Relaxed structures: Fm-3m TiC(100) on Fm-3m Pt(100)

4 cells of TiC(100) on 5 of Pt(100), with [01-1] along [01-3]; the film is strained by +1.7% and +1.7% in the plane and −0.6% along its normal. The learned potential PET-MAD placed the film on the substrate, for up to three pairs of terminations. DFT then relaxed up to 6 Å on each side of the interface, with the rest of the substrate held and the rest of the film rigid, and the same atoms of each slab alone.

The strained slab of Fm-3m TiC(100) alone (24 C and 24 Ti atoms), relaxed in r2SCAN+rVV10:
48
Lattice="2.7828 5.5655 0 -5.5655 2.7828 0 0 0 24" pbc="T T F"
C 0.699 2.079 6.622
C -2.084 3.47 6.622
C 2.09 4.862 6.622
C -0.693 6.253 6.622
Ti -1.388 1.383 6.719
Ti -4.171 2.774 6.719
Ti 0.003 4.166 6.719
Ti -2.78 5.557 6.719
C -1.388 1.383 8.774
Ti 0.699 2.079 8.799
C -4.171 2.774 8.774
Ti -2.084 3.47 8.799
C 0.003 4.166 8.774
Ti 2.09 4.861 8.799
C -2.78 5.557 8.774
Ti -0.693 6.253 8.799
Ti -1.388 1.383 10.932
C 0.699 2.078 10.917
Ti -4.171 2.774 10.932
C -2.084 3.47 10.917
Ti 0.003 4.165 10.932
C 2.09 4.861 10.917
Ti -2.779 5.557 10.932
C -0.692 6.252 10.917
C -1.387 1.381 13.078
Ti 0.699 2.079 13.071
C -4.17 2.772 13.078
Ti -2.084 3.47 13.071
C 0.004 4.164 13.078
Ti 2.09 4.862 13.071
C -2.779 5.555 13.078
Ti -0.693 6.253 13.071
Ti -1.388 1.384 15.203
C 0.698 2.077 15.216
Ti -4.17 2.775 15.203
C -2.085 3.469 15.216
Ti 0.004 4.166 15.203
C 2.089 4.86 15.216
Ti -2.779 5.558 15.203
C -0.694 6.252 15.216
Ti 0.699 2.079 17.275
Ti -2.084 3.47 17.275
Ti 2.09 4.861 17.275
Ti -0.692 6.253 17.275
C -1.388 1.383 17.368
C -4.171 2.774 17.368
C 0.003 4.165 17.368
C -2.779 5.557 17.368
